Relaxed structures: P6/mmm ThIr5(10-10) on I4/m Ga2Te5(121)

3 cells of ThIr5(10-10) on 1 of Ga2Te5(121), with [1-213] along [1-11]; the film is strained by +4.2% and −3.0% in the plane and −0.3% along its normal. The learned potential PET-MAD placed the film on the substrate, for up to three pairs of terminations. DFT then relaxed up to 6 Å on each side of the interface, with the rest of the substrate held and the rest of the film rigid, and the same atoms of each slab alone.

The interface (14 Ga, 45 Ir, 35 Te and 9 Th atoms), relaxed in r2SCAN+rVV10:
103
Lattice="6.6256 0 0 1.2965 10.4716 0 0 0 48" pbc="T T F"
Te 4.111 6.015 7.155
Te 2.813 0.033 7.584
Te 1.374 3.421 7.72
Te 5.681 1.814 7.907
Ga 6.493 5.465 7.864
Te 7.562 7.822 8.245
Ga 4.904 8.168 8.4
Ga 2.094 0.232 10.055
Te 6.044 0.561 10.375
Te 5.899 4.985 10.813
Te 1.779 6.803 10.972
Te 4.268 8.408 11.015
Te 2.836 2.398 11.4
Ga 6.865 2.735 11.721
Ga 5.089 5.203 13.309
Te 2.478 5.513 13.611
Te 2.351 9.957 13.975
Te 3.553 1.201 14.104
Te 6.051 2.916 14.233
Te 5.924 7.36 14.596
Ga 3.313 7.67 14.898
Ga 1.536 10.138 16.487
Te 5.551 10.449 16.789
Te 4.128 4.421 17.152
Te 6.626 6.136 17.281
Te 2.498 7.851 17.41
Te 1.075 1.824 17.773
Ga 5.089 2.135 18.075
Ga 3.313 4.602 19.664
Te 0.701 4.913 19.966
Te 7.2 9.357 20.329
Te 1.776 0.6 20.458
Te 4.274 2.316 20.587
Te 4.148 6.76 20.951
Ga 1.536 7.07 21.253
Ga 6.456 9.659 22.873
Te 3.809 9.874 23.18
Te 2.298 3.874 23.394
Te 4.785 5.599 23.471
Te 7.325 7.292 23.744
Te 5.985 1.388 23.959
Ga 3.427 1.613 24.279
Ga 1.758 4.4 25.918
Te 5.886 3.979 26.676
Te 5.694 9.078 26.756
Te 3.055 2.278 26.886
Te 3.001 6.382 27.069
Te 2.07 10.329 27.307
Ga 6.191 6.812 27.904
Ir 4.661 5.139 28.905
Ir 7.273 8.834 29.017
Ir 1.946 1.45 29.065
Th 5.333 1.556 29.207
Th 1.417 4.733 29.348
Th 3.862 8.579 29.404
Ir 6.036 6.817 30.462
Ir 3.452 3.229 30.557
Ir 1.933 10.352 30.75
Ir 5.735 4.231 31.209
Ir 3.672 5.904 31.245
Ir 3.042 0.686 31.322
Ir 1.677 7.691 31.318
Ir 1.078 2.446 31.392
Ir 6.253 9.31 31.401
Ir 5.36 1.556 32.142
Ir 1.384 5.047 32.251
Ir 3.985 8.521 32.317
Ir 6.603 3.338 33.615
Ir 2.64 6.804 33.624
Th 6.03 6.762 33.641
Ir 5.28 10.365 33.633
Th 3.419 3.302 33.663
Th 2.03 10.279 33.714
Ir 5.381 1.501 35.156
Ir 1.396 4.992 35.156
Ir 4.037 8.482 35.156
Ir 1.173 2.291 35.745
Ir 3.813 5.782 35.745
Ir 6.454 9.272 35.745
Ir 3.163 0.541 36.124
Ir 5.804 4.032 36.124
Ir 1.819 7.522 36.124
Ir 3.361 3.23 36.718
Ir 6.001 6.72 36.718
Ir 2.016 10.211 36.718
Th 5.531 1.742 38.121
Th 1.546 5.233 38.121
Th 4.187 8.723 38.121
Ir 1.929 1.513 38.199
Ir 4.57 5.003 38.199
Ir 7.211 8.494 38.199
Ir 3.463 1.316 40.279
Ir 1.387 3.043 40.258
Ir 6.104 4.806 40.279
Ir 4.028 6.533 40.258
Ir 2.119 8.297 40.279
Ir 6.668 10.024 40.258
Ir 1.109 0.398 40.45
Ir 3.75 3.888 40.45
Ir 6.391 7.379 40.45
Ir 5.748 2.152 40.924
Ir 1.763 5.642 40.924
Ir 4.404 9.133 40.924

The slab of I4/m Ga2Te5(121) alone (14 Ga and 35 Te atoms), relaxed in r2SCAN+rVV10:
49
Lattice="6.6256 0 0 1.2965 10.4716 0 0 0 33.6" pbc="T T F"
Te 4.111 6.015 6.671
Te 2.813 0.033 7.1
Te 1.374 3.421 7.236
Te 5.681 1.814 7.423
Ga 6.493 5.465 7.38
Te 7.562 7.822 7.76
Ga 4.904 8.168 7.915
Ga 2.094 0.232 9.571
Te 6.044 0.561 9.891
Te 5.899 4.985 10.329
Te 1.779 6.803 10.488
Te 4.268 8.408 10.531
Te 2.836 2.398 10.916
Ga 6.865 2.735 11.237
Ga 5.089 5.203 12.825
Te 2.478 5.513 13.127
Te 2.351 9.957 13.491
Te 3.553 1.201 13.62
Te 6.051 2.916 13.748
Te 5.924 7.36 14.112
Ga 3.313 7.67 14.414
Ga 1.536 10.138 16.003
Te 5.551 10.449 16.305
Te 4.128 4.421 16.668
Te 6.626 6.136 16.797
Te 2.498 7.851 16.926
Te 1.075 1.824 17.289
Ga 5.089 2.135 17.591
Ga 3.313 4.602 19.18
Te 0.701 4.913 19.482
Te 7.2 9.357 19.845
Te 1.776 0.6 19.974
Te 4.274 2.316 20.103
Te 4.148 6.76 20.467
Ga 1.536 7.07 20.769
Ga 6.32 9.539 22.331
Te 3.743 9.884 22.678
Te 2.324 3.877 23.067
Te 4.806 5.483 23.126
Te 7.312 7.299 23.254
Te 5.872 1.226 23.681
Ga 3.205 1.58 24.026
Ga 1.662 4.1 25.676
Te 5.632 4.438 25.836
Te 6.264 0.01 26.148
Ga 6.697 6.789 26.226
Te 5.248 8.865 26.34
Te 2.492 1.774 26.499
Te 2.448 6.25 26.925

The strained slab of P6/mmm ThIr5(10-10) alone (45 Ir and 9 Th atoms), relaxed in r2SCAN+rVV10:
54
Lattice="6.6256 0 0 1.2965 10.4716 0 0 0 25.6" pbc="T T F"
Ir 1.926 1.636 6.825
Ir 4.589 5.114 6.822
Ir 7.227 8.612 6.824
Th 5.532 1.526 7.171
Th 1.525 4.994 7.174
Th 4.168 8.496 7.172
Ir 3.476 3.215 8.249
Ir 6.115 6.705 8.248
Ir 2.132 10.193 8.257
Ir 3.096 0.705 9.038
Ir 5.734 4.194 9.045
Ir 1.748 7.683 9.042
Ir 1.127 2.43 9.179
Ir 3.763 5.919 9.166
Ir 6.405 9.408 9.169
Ir 5.42 1.528 9.978
Ir 1.435 5.019 9.98
Ir 4.074 8.509 9.975
Ir 6.656 3.33 11.39
Ir 2.677 6.818 11.386
Ir 5.319 10.306 11.386
Th 3.455 3.303 11.475
Th 6.096 6.798 11.475
Th 2.112 10.287 11.476
Ir 5.407 1.524 12.928
Ir 1.422 5.014 12.928
Ir 4.062 8.505 12.928
Ir 1.198 2.314 13.517
Ir 3.839 5.804 13.517
Ir 6.48 9.295 13.517
Ir 3.188 0.564 13.896
Ir 5.829 4.055 13.896
Ir 1.844 7.545 13.896
Ir 3.386 3.253 14.49
Ir 6.027 6.743 14.49
Ir 2.042 10.234 14.49
Th 5.556 1.765 15.893
Th 1.571 5.256 15.893
Th 4.212 8.746 15.893
Ir 1.955 1.536 15.971
Ir 4.595 5.026 15.971
Ir 7.236 8.517 15.971
Ir 1.412 3.066 18.029
Ir 4.053 6.556 18.029
Ir 6.694 10.047 18.029
Ir 3.489 1.338 18.051
Ir 6.129 4.829 18.051
Ir 2.144 8.319 18.051
Ir 1.135 0.421 18.222
Ir 3.775 3.911 18.222
Ir 6.416 7.402 18.222
Ir 5.774 2.174 18.696
Ir 1.789 5.665 18.696
Ir 4.43 9.155 18.696

The interface (14 Ga, 45 Ir, 35 Te and 9 Th atoms), relaxed in r2SCAN+rVV10:
103
Lattice="6.6256 0 0 1.2965 10.4716 0 0 0 48" pbc="T T F"
Te 4.111 6.015 7.275
Te 2.813 0.033 7.703
Te 1.374 3.421 7.839
Te 5.681 1.814 8.027
Ga 6.493 5.465 7.984
Te 7.562 7.822 8.364
Ga 4.904 8.168 8.519
Ga 2.094 0.232 10.174
Te 6.044 0.561 10.495
Te 5.899 4.985 10.932
Te 1.779 6.803 11.092
Te 4.268 8.408 11.135
Te 2.836 2.398 11.52
Ga 6.865 2.735 11.84
Ga 5.089 5.203 13.429
Te 2.478 5.513 13.731
Te 2.351 9.957 14.094
Te 3.553 1.201 14.223
Te 6.051 2.916 14.352
Te 5.924 7.36 14.716
Ga 3.313 7.67 15.018
Ga 1.536 10.138 16.606
Te 5.551 10.449 16.908
Te 4.128 4.421 17.272
Te 6.626 6.136 17.401
Te 2.498 7.851 17.53
Te 1.075 1.824 17.893
Ga 5.089 2.135 18.195
Ga 3.313 4.602 19.784
Te 0.701 4.913 20.086
Te 7.2 9.357 20.449
Te 1.776 0.6 20.578
Te 4.274 2.316 20.707
Te 4.148 6.76 21.07
Ga 1.536 7.07 21.372
Ga 6.439 9.593 22.97
Te 3.811 9.892 23.229
Te 4.699 5.582 23.703
Te 7.323 7.252 23.819
Te 6.039 1.237 24.165
Te 2.394 3.962 24.422
Ga 3.503 1.549 24.468
Te 5.884 3.924 26.6
Te 4.978 8.642 26.775
Te 2.32 1.313 26.932
Te 1.71 7.275 27.202
Ga 2.696 4.209 27.33
Te 5.911 0.454 27.842
Ga 5.209 6.313 27.881
Ir 4.304 2.472 28.181
Ir 0.707 5.142 28.506
Ir 3.1 9.045 28.644
Ir 3.119 6.126 29.22
Ir 5.614 9.452 29.306
Ir 6.836 2.523 29.382
Ir 2.492 0.937 29.615
Ir 1.045 7.79 29.745
Ir 5.096 4.407 29.76
Ir 2.591 3.589 29.99
Ir 1.375 10.414 30.269
Ir 5.297 7.009 30.392
Th 4.643 1.858 31.6
Ir 1.301 1.938 31.712
Th 0.703 5.252 31.728
Ir 3.781 5.313 31.728
Th 3.281 8.733 31.725
Ir 6.407 8.943 31.762
Ir 6.586 0.132 33.125
Ir 5.276 7.01 33.137
Ir 2.669 3.505 33.265
Ir 2.406 0.85 33.807
Ir 5.046 4.34 33.807
Ir 1.062 7.831 33.807
Ir 0.411 2.59 34.186
Ir 3.052 6.081 34.186
Ir 5.692 9.571 34.186
Ir 4.621 1.804 34.776
Ir 7.261 5.294 34.776
Ir 3.276 8.785 34.776
Th 6.611 0.067 36.224
Th 2.626 3.558 36.224
Th 5.267 7.048 36.224
Ir 3.15 0.181 36.266
Ir 5.79 3.672 36.266
Ir 1.805 7.162 36.266
Ir 4.606 1.815 37.673
Ir 7.247 5.306 37.673
Ir 3.262 8.797 37.673
Ir 0.43 2.578 38.326
Ir 3.071 6.069 38.326
Ir 5.712 9.559 38.326
Ir 2.414 0.849 38.747
Ir 5.054 4.34 38.747
Ir 1.069 7.83 38.747
Ir 0.026 0.017 39.379
Ir 2.667 3.507 39.379
Ir 5.308 6.998 39.379
Th 4.711 1.768 40.513
Th 0.726 5.259 40.513
Th 3.367 8.749 40.513
Ir 1.078 1.974 40.776
Ir 3.719 5.465 40.776
Ir 6.359 8.955 40.776

The strained slab of P6/mmm ThIr5(10-10) alone (45 Ir and 9 Th atoms), relaxed in r2SCAN+rVV10:
54
Lattice="6.6256 0 0 1.2965 10.4716 0 0 0 25.6" pbc="T T F"
Ir 4.991 2.54 6.906
Ir 1.006 6.03 6.906
Ir 3.647 9.521 6.906
Ir 0.328 0.699 7.283
Ir 2.969 4.19 7.283
Ir 5.609 7.68 7.283
Ir 2.734 1.546 7.504
Ir 5.375 5.037 7.504
Ir 1.39 8.527 7.504
Ir 0.669 3.252 7.582
Ir 3.31 6.743 7.582
Ir 5.95 10.233 7.582
Ir 1.256 1.757 9.623
Ir 3.897 5.248 9.623
Ir 6.537 8.738 9.623
Th 4.765 1.953 9.679
Th 0.78 5.444 9.679
Th 3.42 8.934 9.679
Ir 2.633 3.486 11.065
Ir 5.274 6.977 11.065
Ir 7.915 10.467 11.065
Ir 2.431 0.8 11.721
Ir 5.072 4.29 11.721
Ir 1.087 7.781 11.721
Ir 0.436 2.54 12.1
Ir 3.077 6.031 12.1
Ir 5.718 9.521 12.1
Ir 4.646 1.754 12.69
Ir 0.661 5.244 12.69
Ir 3.302 8.735 12.69
Th 0.011 0.017 14.138
Th 2.651 3.508 14.138
Th 5.292 6.998 14.138
Ir 3.175 0.131 14.18
Ir 5.816 3.622 14.18
Ir 1.831 7.112 14.18
Ir 4.632 1.766 15.588
Ir 7.272 5.256 15.588
Ir 3.288 8.747 15.588
Ir 0.455 2.528 16.24
Ir 3.096 6.019 16.24
Ir 5.737 9.509 16.24
Ir 2.439 0.799 16.662
Ir 5.08 4.29 16.662
Ir 1.095 7.78 16.662
Ir 2.692 3.458 17.294
Ir 5.333 6.948 17.294
Ir 1.348 10.439 17.294
Th 4.736 1.718 18.427
Th 0.751 5.209 18.427
Th 3.392 8.699 18.427
Ir 1.103 1.924 18.69
Ir 3.744 5.415 18.69
Ir 6.385 8.905 18.69
